Relaxed surfaces of WCr2O6 (P42/mnm)

Miller indices refer to the conventional cell with roughly a = 4.6 Å, c = 8.9 Å. A slab's termination, or an adsorbate's site, needn't be the most stable one. Unless it was free, the lattice is the bulk crystal's, which may come from another functional.

A (110) slab with OH added as an adsorbate (12 Cr, 1 H, 37 O and 6 W atoms, net moment 1 μB), relaxed in r2SCAN with the first 15 atoms held:
56
Lattice="6.4875 0 0 0 8.8407 0 0 0 25.1125" pbc="T T F"
O 6.475 0.004 6.093
O 3.24 2.947 6.823
O 3.235 5.898 6.823
W 6.48 0.003 7.802
W 3.236 4.423 7.843
O 1.253 4.422 7.924
O 5.22 4.423 7.925
O 1.285 1.446 8.015
O 5.186 1.447 8.017
O 1.287 7.399 8.011
O 5.188 7.4 8.019
Cr 3.236 1.59 8.224
Cr 6.479 2.95 8.173
Cr 6.481 5.896 8.172
Cr 3.236 7.255 8.223
O 3.235 0 9.33
O 3.235 3.067 9.349
O 3.238 5.781 9.348
O 6.484 3.019 10.035
O 6.48 5.845 10.033
O 6.482 8.827 10.006
W 3.236 0.006 11.293
O 1.977 1.424 11.292
O 4.498 1.422 11.291
Cr 6.481 1.398 11.276
Cr 3.239 2.985 11.297
O 1.92 4.427 11.316
O 4.557 4.426 11.314
Cr 3.239 5.861 11.296
O 1.977 7.422 11.303
O 4.5 7.423 11.302
Cr 6.48 7.457 11.305
W 6.483 4.463 11.353
O 6.482 0.015 12.595
O 6.484 2.978 12.558
O 6.478 5.83 12.622
O 3.24 5.771 13.236
O 3.237 0.009 13.269
O 3.237 3.048 13.252
Cr 3.237 7.243 14.342
Cr 3.238 1.586 14.392
Cr 6.481 2.955 14.417
O 1.29 7.387 14.502
O 5.185 7.391 14.503
O 1.285 1.442 14.592
O 5.189 1.443 14.594
O 1.264 4.408 14.627
O 5.212 4.41 14.625
W 6.481 0.005 14.72
W 3.238 4.416 14.749
Cr 6.482 5.9 14.673
O 3.243 2.947 15.781
O 3.235 5.902 15.751
O 6.479 5.912 16.432
O 6.483 8.7 16.441
H 6.475 6.825 16.79

A (110) slab with OH added as an adsorbate (12 Cr, 1 H, 37 O and 6 W atoms, net moment 1 μB), relaxed in r2SCAN with the first 15 atoms held:
56
Lattice="6.4875 0 0 0 8.8407 0 0 0 25.1125" pbc="T T F"
O 6.475 0.004 6.093
O 3.24 2.947 6.823
O 3.235 5.898 6.823
W 6.48 0.003 7.802
W 3.236 4.423 7.843
O 1.253 4.422 7.924
O 5.22 4.423 7.925
O 1.285 1.446 8.015
O 5.186 1.447 8.017
O 1.287 7.399 8.011
O 5.188 7.4 8.019
Cr 3.236 1.59 8.224
Cr 6.479 2.95 8.173
Cr 6.481 5.896 8.172
Cr 3.236 7.255 8.223
O 3.235 0 9.33
O 3.235 3.066 9.348
O 3.237 5.781 9.348
O 6.483 3.016 10.035
O 6.48 5.846 10.032
O 6.484 8.829 10.004
W 3.236 0.004 11.293
O 1.978 1.423 11.293
O 4.498 1.42 11.293
Cr 6.482 1.396 11.275
Cr 3.24 2.985 11.296
O 1.92 4.425 11.314
O 4.556 4.425 11.311
Cr 3.239 5.86 11.295
O 1.977 7.421 11.303
O 4.5 7.422 11.303
Cr 6.48 7.456 11.304
W 6.483 4.464 11.352
O 6.482 0.012 12.597
O 6.485 2.98 12.557
O 6.475 5.824 12.622
O 3.239 5.771 13.236
O 3.234 0.006 13.272
O 3.244 3.049 13.253
Cr 3.229 7.239 14.341
Cr 3.237 1.585 14.39
Cr 0.004 2.956 14.414
O 1.283 7.361 14.481
O 5.178 7.405 14.528
O 1.29 1.441 14.582
O 5.191 1.444 14.596
O 1.276 4.396 14.641
O 5.225 4.423 14.612
W 6.471 0.008 14.715
W 3.246 4.412 14.749
Cr 0.013 5.9 14.679
O 3.264 2.944 15.781
O 3.242 5.9 15.751
O 0.035 5.912 16.437
O 0.033 8.708 16.436
H 6.372 6.806 16.804

A (110) slab with O added as an adsorbate (12 Cr, 37 O and 6 W atoms, net moment 2 μB), relaxed in r2SCAN with the first 15 atoms held:
55
Lattice="6.4875 0 0 0 8.8407 0 0 0 25.1125" pbc="T T F"
O 6.475 0.004 6.093
O 3.24 2.947 6.823
O 3.235 5.898 6.823
W 6.48 0.003 7.802
W 3.236 4.423 7.843
O 1.253 4.422 7.924
O 5.22 4.423 7.925
O 1.285 1.446 8.015
O 5.186 1.447 8.017
O 1.287 7.399 8.011
O 5.188 7.4 8.019
Cr 3.236 1.59 8.224
Cr 6.479 2.95 8.173
Cr 6.481 5.896 8.172
Cr 3.236 7.255 8.223
O 3.235 0.003 9.338
O 3.237 5.782 9.348
O 3.234 3.063 9.351
O 6.482 0.005 9.999
O 6.483 2.992 10.027
O 6.48 5.835 10.034
W 3.237 0.004 11.291
O 1.976 1.424 11.308
O 4.497 1.423 11.307
Cr 6.481 1.387 11.298
Cr 3.236 2.988 11.296
O 1.923 4.424 11.309
O 4.55 4.423 11.308
Cr 3.236 5.859 11.287
O 1.979 7.426 11.309
O 4.496 7.426 11.308
Cr 6.48 7.445 11.272
W 6.48 4.359 11.364
O 6.484 3.024 12.602
O 6.477 5.863 12.558
O 6.481 8.834 12.605
O 3.237 3.08 13.249
O 3.238 0.02 13.296
O 3.238 5.776 13.254
Cr 3.239 1.618 14.369
Cr 6.48 5.892 14.405
Cr 3.24 7.26 14.368
O 1.261 1.518 14.543
O 5.214 1.519 14.544
O 1.295 7.401 14.567
O 5.181 7.404 14.565
O 1.24 4.403 14.654
W 3.236 4.425 14.742
O 5.233 4.404 14.656
W 6.485 8.828 14.709
Cr 6.48 2.944 14.906
O 3.24 2.959 15.775
O 3.233 5.9 15.766
O 6.483 0.038 16.422
O 6.484 2.897 16.446

A (110) slab with O2H added as an adsorbate (12 Cr, 1 H, 38 O and 6 W atoms, net moment 1 μB), relaxed in r2SCAN with the first 15 atoms held:
57
Lattice="6.4875 0 0 0 8.8407 0 0 0 25.1125" pbc="T T F"
O 6.475 0.004 6.093
O 3.24 2.947 6.823
O 3.235 5.898 6.823
W 6.48 0.003 7.802
W 3.236 4.423 7.843
O 1.253 4.422 7.924
O 5.22 4.423 7.925
O 1.285 1.446 8.015
O 5.186 1.447 8.017
O 1.287 7.399 8.011
O 5.188 7.4 8.019
Cr 3.236 1.59 8.224
Cr 6.479 2.95 8.173
Cr 6.481 5.896 8.172
Cr 3.236 7.255 8.223
O 3.235 0.004 9.328
O 3.233 3.065 9.349
O 3.236 5.778 9.348
O 0 0.019 10.006
O 0 3.003 10.035
O 6.483 5.825 10.034
W 3.239 0.002 11.297
O 1.978 1.426 11.306
O 4.501 1.424 11.297
Cr 6.482 1.386 11.311
Cr 3.241 2.983 11.297
O 1.92 4.418 11.322
O 4.558 4.418 11.31
W 6.483 4.395 11.34
Cr 3.24 5.864 11.295
O 1.981 7.424 11.295
O 4.499 7.423 11.288
Cr 6.483 7.458 11.287
O 6.474 3.008 12.623
O 6.477 5.867 12.558
O 6.482 8.832 12.596
O 3.252 3.066 13.24
O 3.255 5.808 13.244
O 3.25 0.007 13.272
Cr 3.245 1.601 14.366
Cr 0.009 5.917 14.417
Cr 3.249 7.269 14.385
O 1.295 1.47 14.522
O 5.192 1.442 14.571
Cr 0.011 2.985 14.605
O 1.28 4.448 14.592
O 5.22 4.448 14.6
O 1.302 7.407 14.573
O 5.201 7.412 14.606
W 3.252 4.438 14.732
W 0.004 0.021 14.771
O 3.247 2.968 15.762
O 3.242 5.899 15.776
O 6.443 2.987 16.43
O 0.064 0.041 16.483
O 0.102 4.251 17.002
H 6.348 4.065 17.923

A (110) slab with O2H added as an adsorbate (12 Cr, 1 H, 38 O and 6 W atoms, net moment 1 μB), relaxed in r2SCAN with the first 15 atoms held:
57
Lattice="6.4875 0 0 0 8.8407 0 0 0 25.1125" pbc="T T F"
O 6.475 0.004 6.093
O 3.24 2.947 6.823
O 3.235 5.898 6.823
W 6.48 0.003 7.802
W 3.236 4.423 7.843
O 1.253 4.422 7.924
O 5.22 4.423 7.925
O 1.285 1.446 8.015
O 5.186 1.447 8.017
O 1.287 7.399 8.011
O 5.188 7.4 8.019
Cr 3.236 1.59 8.224
Cr 6.479 2.95 8.173
Cr 6.481 5.896 8.172
Cr 3.236 7.255 8.223
O 3.237 0.004 9.328
O 3.238 3.064 9.349
O 3.241 5.78 9.347
O 6.475 0.009 10.001
O 6.475 2.999 10.033
O 6.471 5.83 10.036
W 3.231 0.002 11.292
O 1.971 1.428 11.293
O 4.491 1.424 11.31
Cr 6.477 1.384 11.305
Cr 3.229 2.987 11.296
O 1.916 4.423 11.297
O 4.549 4.423 11.32
W 6.476 4.382 11.348
Cr 3.23 5.862 11.292
O 1.974 7.423 11.284
O 4.493 7.427 11.305
Cr 6.479 7.453 11.279
O 0.004 3.03 12.627
O 0 5.865 12.556
O 0.003 8.833 12.598
O 3.203 3.078 13.238
O 3.203 0.008 13.27
O 3.204 5.797 13.251
Cr 3.215 1.612 14.343
Cr 6.473 5.919 14.411
Cr 3.213 7.27 14.381
O 5.155 1.444 14.49
O 1.276 1.472 14.569
O 5.198 4.463 14.612
O 1.271 7.416 14.604
O 5.171 7.407 14.563
W 6.447 0.021 14.745
Cr 6.471 2.979 14.656
O 1.245 4.439 14.689
W 3.235 4.447 14.747
O 3.281 2.956 15.741
O 3.229 5.914 15.785
O 6.421 0.061 16.465
O 6.259 2.829 16.46
O 0.933 2.735 17.209
H 0.659 2.082 17.876

A (110) slab with O2H added as an adsorbate (12 Cr, 1 H, 38 O and 6 W atoms, net moment 1 μB), relaxed in r2SCAN with the first 15 atoms held:
57
Lattice="6.4875 0 0 0 8.8407 0 0 0 25.1125" pbc="T T F"
O 6.475 0.004 6.093
O 3.24 2.947 6.823
O 3.235 5.898 6.823
W 6.48 0.003 7.802
W 3.236 4.423 7.843
O 1.253 4.422 7.924
O 5.22 4.423 7.925
O 1.285 1.446 8.015
O 5.186 1.447 8.017
O 1.287 7.399 8.011
O 5.188 7.4 8.019
Cr 3.236 1.59 8.224
Cr 6.479 2.95 8.173
Cr 6.481 5.896 8.172
Cr 3.236 7.255 8.223
O 3.235 0.004 9.33
O 3.235 3.065 9.349
O 3.237 5.78 9.347
O 6.483 0.012 10.003
O 6.484 2.998 10.034
O 6.481 5.834 10.037
W 3.238 0.004 11.294
O 1.975 1.426 11.304
O 4.499 1.425 11.302
Cr 6.482 1.395 11.298
Cr 3.238 2.988 11.301
O 1.919 4.423 11.311
O 4.557 4.422 11.308
Cr 3.238 5.862 11.294
O 1.977 7.426 11.295
O 4.499 7.426 11.293
Cr 6.481 7.449 11.273
W 6.481 4.385 11.351
O 6.481 -0.001 12.612
O 6.484 3.024 12.626
O 6.478 5.866 12.556
O 3.24 3.075 13.246
O 3.241 5.797 13.246
O 3.239 0.004 13.267
Cr 3.238 1.602 14.361
Cr 6.483 5.891 14.414
Cr 3.239 7.262 14.377
O 1.294 1.434 14.548
O 5.182 1.434 14.553
Cr 6.482 2.955 14.632
O 1.271 4.455 14.637
O 5.208 4.456 14.641
O 1.288 7.402 14.565
O 5.191 7.403 14.567
W 6.482 8.836 14.678
W 3.239 4.439 14.75
O 3.242 2.956 15.764
O 3.235 5.916 15.775
O 6.486 0.066 16.448
O 6.486 3.148 16.529
H 0.007 1.255 17.056
O 0.01 2.253 17.493

A (110) slab with OH added as an adsorbate (12 Cr, 1 H, 37 O and 6 W atoms, net moment 0.9 μB), relaxed in r2SCAN with the first 15 atoms held:
56
Lattice="6.4875 0 0 0 8.8407 0 0 0 25.1125" pbc="T T F"
O 6.475 0.004 6.093
O 3.24 2.947 6.823
O 3.235 5.898 6.823
W 6.48 0.003 7.802
W 3.236 4.423 7.843
O 1.253 4.422 7.924
O 5.22 4.423 7.925
O 1.285 1.446 8.015
O 5.186 1.447 8.017
O 1.287 7.399 8.011
O 5.188 7.4 8.019
Cr 3.236 1.59 8.224
Cr 6.479 2.95 8.173
Cr 6.481 5.896 8.172
Cr 3.236 7.255 8.223
O 3.236 0.001 9.304
O 3.234 3.076 9.351
O 3.235 5.8 9.372
O 6.485 3.012 10.024
O 6.48 5.835 10.019
O 6.484 8.839 9.988
W 3.24 0.02 11.306
O 1.973 1.427 11.278
O 4.502 1.429 11.27
Cr 6.483 1.375 11.286
Cr 3.238 2.992 11.329
O 1.926 4.442 11.327
O 4.548 4.443 11.319
W 6.482 4.429 11.303
O 1.983 7.415 11.271
O 4.497 7.413 11.267
Cr 6.483 7.466 11.285
Cr 3.241 5.888 11.351
O 6.476 2.991 12.544
O 6.475 0.005 12.573
O 6.473 5.848 12.559
O 3.237 5.881 13.222
O 3.251 8.833 13.211
O 3.246 3.027 13.29
Cr 6.483 2.927 14.396
Cr 0 5.878 14.416
Cr 3.228 1.446 14.53
Cr 3.231 7.306 14.461
O 1.273 7.366 14.518
O 1.257 1.437 14.551
O 5.218 1.43 14.605
O 1.26 4.402 14.625
O 5.211 4.406 14.64
O 5.212 7.375 14.564
W 3.241 4.32 14.76
W 6.476 8.824 14.813
O 3.219 5.845 15.723
O 3.247 8.765 15.763
O 3.224 2.934 15.866
H 2.619 8.734 16.495
O 0.113 8.784 16.519

A (110) slab with O added as an adsorbate (12 Cr, 37 O and 6 W atoms), relaxed in r2SCAN with the first 15 atoms held:
55
Lattice="6.4875 0 0 0 8.8407 0 0 0 25.1125" pbc="T T F"
O 6.475 0.004 6.093
O 3.24 2.947 6.823
O 3.235 5.898 6.823
W 6.48 0.003 7.802
W 3.236 4.423 7.843
O 1.253 4.422 7.924
O 5.22 4.423 7.925
O 1.285 1.446 8.015
O 5.186 1.447 8.017
O 1.287 7.399 8.011
O 5.188 7.4 8.019
Cr 3.236 1.59 8.224
Cr 6.479 2.95 8.173
Cr 6.481 5.896 8.172
Cr 3.236 7.255 8.223
O 3.235 0.005 9.305
O 3.235 3.058 9.36
O 3.237 5.774 9.355
O 6.482 0.003 9.99
O 6.484 2.984 10.029
O 6.479 5.822 10.022
O 1.962 1.433 11.258
O 4.509 1.434 11.254
Cr 6.481 1.359 11.29
Cr 3.236 2.972 11.348
O 1.919 4.411 11.329
O 4.557 4.412 11.328
W 6.48 4.415 11.316
O 1.969 7.427 11.271
O 4.506 7.426 11.27
Cr 6.481 7.45 11.263
W 3.237 8.829 11.304
Cr 3.237 5.859 11.353
O 6.481 0.051 12.533
O 6.479 5.848 12.548
O 6.483 2.973 12.554
O 3.24 0.025 13.193
O 3.242 3.017 13.265
O 3.238 5.853 13.286
Cr 6.485 2.945 14.418
Cr 6.486 5.89 14.407
Cr 3.239 1.482 14.513
O 1.263 7.399 14.528
O 5.219 7.4 14.526
O 1.263 1.438 14.582
O 5.216 1.443 14.589
O 1.252 4.421 14.641
O 5.228 4.423 14.638
Cr 3.235 7.436 14.587
W 3.242 4.45 14.735
W 6.48 -0.001 14.874
O 3.239 8.757 15.673
O 3.243 2.98 15.769
O 3.236 5.902 15.794
O 6.483 8.801 16.566

A (110) slab with O2H added as an adsorbate (12 Cr, 1 H, 38 O and 6 W atoms, net moment 1 μB), relaxed in r2SCAN with the first 15 atoms held:
57
Lattice="6.4875 0 0 0 8.8407 0 0 0 25.1125" pbc="T T F"
O 6.475 0.004 6.093
O 3.24 2.947 6.823
O 3.235 5.898 6.823
W 6.48 0.003 7.802
W 3.236 4.423 7.843
O 1.253 4.422 7.924
O 5.22 4.423 7.925
O 1.285 1.446 8.015
O 5.186 1.447 8.017
O 1.287 7.399 8.011
O 5.188 7.4 8.019
Cr 3.236 1.59 8.224
Cr 6.479 2.95 8.173
Cr 6.481 5.896 8.172
Cr 3.236 7.255 8.223
O 3.235 0.002 9.308
O 3.237 3.073 9.353
O 3.239 5.796 9.369
O 6.48 3.01 10.024
O 6.476 5.836 10.02
O 6.478 8.839 9.99
W 3.232 0.015 11.309
O 1.971 1.428 11.277
O 4.498 1.423 11.286
Cr 6.479 1.378 11.285
Cr 3.236 2.99 11.326
O 1.926 4.44 11.317
O 4.548 4.44 11.329
W 6.48 4.427 11.302
Cr 3.233 5.884 11.346
O 1.978 7.413 11.266
O 4.492 7.415 11.275
Cr 6.478 7.463 11.285
O 0.006 2.992 12.547
O 0 5.843 12.561
O 6.485 8.837 12.584
O 3.229 5.886 13.224
O 3.218 8.827 13.223
O 3.224 3.031 13.29
Cr 6.474 2.928 14.398
Cr 6.469 5.872 14.417
O 5.212 1.439 14.54
Cr 3.244 1.459 14.527
Cr 3.241 7.287 14.46
O 5.196 7.355 14.498
O 1.252 1.427 14.606
O 1.26 4.404 14.647
O 5.206 4.401 14.618
O 1.262 7.365 14.56
W 3.227 4.316 14.765
W 6.483 8.821 14.769
O 3.248 5.843 15.724
O 3.234 8.745 15.71
O 3.253 2.93 15.867
O 6.325 8.765 16.483
H 4.594 8.716 17.019
O 3.611 8.71 17.072

A (110) slab with O2H added as an adsorbate (12 Cr, 1 H, 38 O and 6 W atoms, net moment 1 μB), relaxed in r2SCAN with the first 15 atoms held:
57
Lattice="6.4875 0 0 0 8.8407 0 0 0 25.1125" pbc="T T F"
O 6.475 0.004 6.093
O 3.24 2.947 6.823
O 3.235 5.898 6.823
W 6.48 0.003 7.802
W 3.236 4.423 7.843
O 1.253 4.422 7.924
O 5.22 4.423 7.925
O 1.285 1.446 8.015
O 5.186 1.447 8.017
O 1.287 7.399 8.011
O 5.188 7.4 8.019
Cr 3.236 1.59 8.224
Cr 6.479 2.95 8.173
Cr 6.481 5.896 8.172
Cr 3.236 7.255 8.223
O 3.236 0.001 9.337
O 3.24 3.071 9.348
O 3.241 5.792 9.363
O 6.474 0 9.992
O 6.475 3.006 10.023
O 6.47 5.843 10.02
W 3.226 0.006 11.346
O 1.969 1.422 11.288
O 4.493 1.416 11.311
Cr 6.475 1.378 11.285
Cr 3.232 2.983 11.304
O 1.923 4.437 11.299
O 4.551 4.432 11.331
W 6.483 4.427 11.293
Cr 3.24 5.881 11.338
O 1.973 7.42 11.285
O 4.495 7.423 11.304
Cr 6.475 7.465 11.287
O 0.016 2.99 12.539
O 0.001 0.002 12.594
O 0.005 5.849 12.551
O 3.186 3.015 13.246
O 3.196 5.888 13.243
O 3.2 8.822 13.302
Cr 6.47 2.936 14.385
Cr 6.449 5.88 14.401
Cr 3.229 1.53 14.507
O 5.19 1.466 14.484
Cr 3.206 7.278 14.545
O 5.172 7.36 14.477
O 1.25 1.424 14.64
O 1.239 4.413 14.627
O 5.195 4.409 14.573
O 1.234 7.378 14.6
W 3.21 4.359 14.696
W 6.442 8.83 14.752
O 3.264 2.989 15.82
O 3.219 5.794 15.757
O 3.261 8.039 16.235
O 3.392 0.607 16.307
O 6.201 0.01 16.46
H 4.294 0.703 16.687

A (110) slab with O2H added as an adsorbate (12 Cr, 1 H, 38 O and 6 W atoms, net moment 1 μB), relaxed in r2SCAN with the first 15 atoms held:
57
Lattice="6.4875 0 0 0 8.8407 0 0 0 25.1125" pbc="T T F"
O 6.475 0.004 6.093
O 3.24 2.947 6.823
O 3.235 5.898 6.823
W 6.48 0.003 7.802
W 3.236 4.423 7.843
O 1.253 4.422 7.924
O 5.22 4.423 7.925
O 1.285 1.446 8.015
O 5.186 1.447 8.017
O 1.287 7.399 8.011
O 5.188 7.4 8.019
Cr 3.236 1.59 8.224
Cr 6.479 2.95 8.173
Cr 6.481 5.896 8.172
Cr 3.236 7.255 8.223
O 3.236 0.002 9.338
O 3.241 3.069 9.348
O 3.242 5.79 9.363
O 6.471 0 9.994
O 6.472 3.004 10.024
O 6.467 5.844 10.021
W 3.223 0.004 11.347
O 1.966 1.421 11.288
O 4.49 1.416 11.317
Cr 6.472 1.379 11.285
Cr 3.228 2.982 11.306
O 1.921 4.437 11.295
O 4.55 4.43 11.335
W 6.481 4.427 11.294
Cr 3.238 5.879 11.335
O 1.97 7.42 11.283
O 4.493 7.424 11.307
Cr 6.473 7.463 11.286
O 0.021 2.992 12.54
O 0 0.001 12.596
O 0.007 5.847 12.553
O 3.171 3.016 13.247
O 3.184 5.888 13.245
O 3.19 8.819 13.303
Cr 6.465 2.94 14.387
Cr 6.439 5.88 14.403
Cr 3.227 1.529 14.508
O 5.186 1.472 14.451
Cr 3.195 7.277 14.546
O 5.162 7.357 14.464
O 1.23 4.414 14.637
O 5.188 4.409 14.571
O 1.224 7.381 14.609
O 1.246 1.419 14.653
W 3.201 4.359 14.696
W 6.431 8.835 14.735
O 3.26 2.989 15.819
O 3.209 5.795 15.758
O 3.256 8.04 16.225
O 3.449 0.6 16.296
O 6.132 0.026 16.44
H 4.384 0.642 16.625

A (110) slab (12 Cr, 36 O and 6 W atoms), relaxed in r2SCAN with the first 15 atoms held:
54
Lattice="6.4875 0 0 0 8.8407 0 0 0 25.1125" pbc="T T F"
O 6.475 0.004 6.093
O 3.24 2.947 6.823
O 3.235 5.898 6.823
W 6.48 0.003 7.802
W 3.236 4.423 7.843
O 1.253 4.422 7.924
O 5.22 4.423 7.925
O 1.285 1.446 8.015
O 5.186 1.447 8.017
O 1.287 7.399 8.011
O 5.188 7.4 8.019
Cr 3.236 1.59 8.224
Cr 6.479 2.95 8.173
Cr 6.481 5.896 8.172
Cr 3.236 7.255 8.223
O 3.235 0.002 9.333
O 3.236 3.065 9.35
O 3.238 5.781 9.35
O 6.481 0.002 10.006
O 6.483 3.003 10.032
O 6.479 5.843 10.031
W 3.235 0.002 11.306
O 1.977 1.426 11.306
O 4.497 1.422 11.307
Cr 6.481 1.378 11.306
Cr 3.238 2.984 11.306
O 1.919 4.423 11.305
O 4.557 4.423 11.307
W 6.482 4.423 11.305
Cr 3.238 5.862 11.306
O 1.978 7.421 11.306
O 4.498 7.422 11.307
Cr 6.48 7.467 11.306
O 6.482 0.002 12.607
O 6.484 3.003 12.58
O 6.48 5.842 12.58
O 3.235 0.002 13.28
O 3.236 3.065 13.262
O 3.239 5.78 13.263
Cr 3.236 1.59 14.388
Cr 6.48 2.95 14.439
Cr 6.482 5.896 14.439
Cr 3.236 7.255 14.389
O 1.286 1.446 14.596
O 5.186 1.446 14.595
O 1.288 7.399 14.6
O 5.189 7.4 14.594
O 1.254 4.422 14.69
O 5.221 4.423 14.689
W 6.48 0.002 14.81
W 3.237 4.423 14.77
O 3.24 2.946 15.789
O 3.234 5.898 15.79
O 6.478 0.003 16.519
